Relaxed structures from a DFT study of a free-standing (110) film of 8 cation layers cut from polar orthorhombic (Pca21) ZrO2; polar axis c, with 1 × (O replaced by 2 F) on each face per 37 Å² cell

They can include metastable forms, forms that only their symmetry keeps from distorting, and reference structures, such as a clean host or a free molecule. Many lattices were held, and may come from another functional. Learned potentials proposed many of the starting structures, and made any amorphous part.

A film (4 F, 30 O and 16 Zr atoms), relaxed in r2SCAN+rVV10:
50
Lattice="5.0847 0 0 0 7.3097 0 0 0 30.4" pbc="T T F"
F 1.41 3.163 6.986
F 2.984 0.786 8.581
O 0.04 5.381 8.663
Zr 1.264 3.672 8.827
O 2.489 5.394 8.894
Zr 1.241 7.013 9.127
O 0.44 1.668 9.255
O 3.002 3.183 9.894
Zr 3.816 5.205 10.399
Zr 3.874 1.504 10.546
O 0.395 3.952 10.806
O 5.081 6.887 10.784
O 2.535 7.143 10.814
O 5.083 1.721 12.246
O 3.025 4.698 12.253
O 2.547 1.916 12.416
Zr 1.276 0.037 12.546
Zr 1.257 3.576 12.622
O 0.528 5.536 13.125
O 3.089 7.046 13.621
Zr 3.799 1.714 14.111
Zr 3.795 5.234 14.222
O 5.076 3.383 14.339
O 0.547 0.621 14.463
O 2.533 3.545 14.504
O 3.089 1.159 15.938
O 5.074 5.545 15.898
O 2.533 5.706 16.061
Zr 1.253 3.855 16.178
Zr 1.257 0.066 16.289
O 0.545 2.043 16.778
O 3.07 3.553 17.274
Zr 3.798 5.515 17.777
Zr 3.818 1.743 17.855
O 0.004 7.173 17.983
O 0.482 4.391 18.147
O 2.54 0.058 18.155
O 5.076 1.946 19.587
O 2.538 2.202 19.617
O 2.936 5.136 19.594
Zr 1.331 0.274 19.855
Zr 1.273 3.883 20
O 0.457 5.905 20.503
O 2.984 0.111 21.143
Zr 3.782 2.076 21.274
O 5.03 3.694 21.506
Zr 3.805 5.415 21.574
O 2.581 3.708 21.739
F 0.441 0.993 21.819
F 3.952 5.927 23.414
